Relaxed structures: Fm-3m LaS(100) on Pnnm In4Se3(010)

3 cells of LaS(100) on 1 of In4Se3(010), with [011] along [001]; the film is strained by −0.6% and −1.5% in the plane and +0.5% along its normal. The learned potential PET-MAD placed the film on the substrate, for up to three pairs of terminations. DFT then relaxed up to 6 Å on each side of the interface, with the rest of the substrate held and the rest of the film rigid, and the same atoms of each slab alone.

The interface (24 In, 12 La, 12 S and 18 Se atoms), relaxed in r2SCAN+rVV10:
66
Lattice="4.0851 0 0 0 12.3722 0 0 0 50.4" pbc="T T F"
Se 4.082 8.149 6.968
In 4.083 11.017 7.336
In 2.038 7.889 8.598
Se 2.042 10.443 9.642
In 2.05 6.507 11.01
Se 2.051 1.744 11.494
In 4.084 10.434 11.47
Se 0.005 7.881 12.257
In 2.04 4.151 12.543
In 0.011 0.523 12.791
Se 0 4.319 14.297
In 2.043 7.49 14.653
Se 2.043 10.444 14.661
In 0 1.779 15.259
In 0 10.593 16.332
Se 2.043 1.928 16.93
In 2.043 4.882 16.938
Se 0 8.053 17.294
In 0 12.056 18.686
In 2.043 8.176 19.052
Se 0 4.465 19.325
Se 2.043 10.651 19.989
In 0 1.99 20.262
In 2.043 5.87 20.628
Se 2.043 1.867 22.019
Se 0 8.114 22.384
In 0 11.068 22.376
In 2.043 4.407 22.981
In 2.043 7.965 24.054
In 0 1.304 24.66
Se 0 4.258 24.652
Se 2.043 10.506 25.017
In 2.042 6.744 26.573
In 0 10.346 26.745
Se 2.044 1.915 26.997
Se 0 8.004 27.908
In 0.002 0.431 28.068
In 2.043 4.393 28.092
Se 0.001 4.34 29.911
In 0.003 1.697 30.481
In 0.003 6.75 31.562
Se 2.045 1.449 32.075
La 2.046 3.506 34.396
S 0.003 5.557 34.437
La 2.046 7.67 34.379
S 0.003 9.762 34.392
La 2.046 11.826 34.476
S 0.003 1.485 34.724
S 2.046 3.548 37.33
S 2.046 7.656 37.318
La 0.003 5.614 37.45
La 0.003 9.706 37.44
S 2.046 11.779 37.362
La 0.003 1.477 37.546
S 0.002 1.474 40.335
La 2.046 3.535 40.343
S 0.002 5.598 40.335
La 2.046 7.659 40.343
S 0.002 9.722 40.335
La 2.046 11.783 40.343
La 0.002 1.475 43.153
La 0.002 5.599 43.153
La 0.002 9.723 43.153
S 2.046 3.537 43.404
S 2.046 7.661 43.404
S 2.046 11.785 43.404

The strained slab of Fm-3m LaS(100) alone (12 La and 12 S atoms), relaxed in r2SCAN+rVV10:
24
Lattice="4.0851 0 0 0 12.3722 0 0 0 22.4" pbc="T T F"
S 0.005 1.474 6.693
S 0.005 5.598 6.692
S 0.005 9.722 6.692
La 2.048 3.537 6.955
La 2.048 7.66 6.955
La 2.048 11.784 6.955
La 0.006 1.472 9.752
S 2.048 3.534 9.756
La 0.006 5.596 9.751
S 2.048 7.658 9.756
La 0.006 9.72 9.751
S 2.048 11.782 9.756
S 0.006 1.47 12.658
La 2.05 3.532 12.665
S 0.006 5.594 12.658
La 2.05 7.656 12.665
S 0.006 9.718 12.658
La 2.05 11.78 12.665
La 0.006 1.472 15.475
La 0.006 5.596 15.475
La 0.006 9.72 15.475
S 2.05 3.534 15.727
S 2.05 7.658 15.727
S 2.05 11.782 15.727
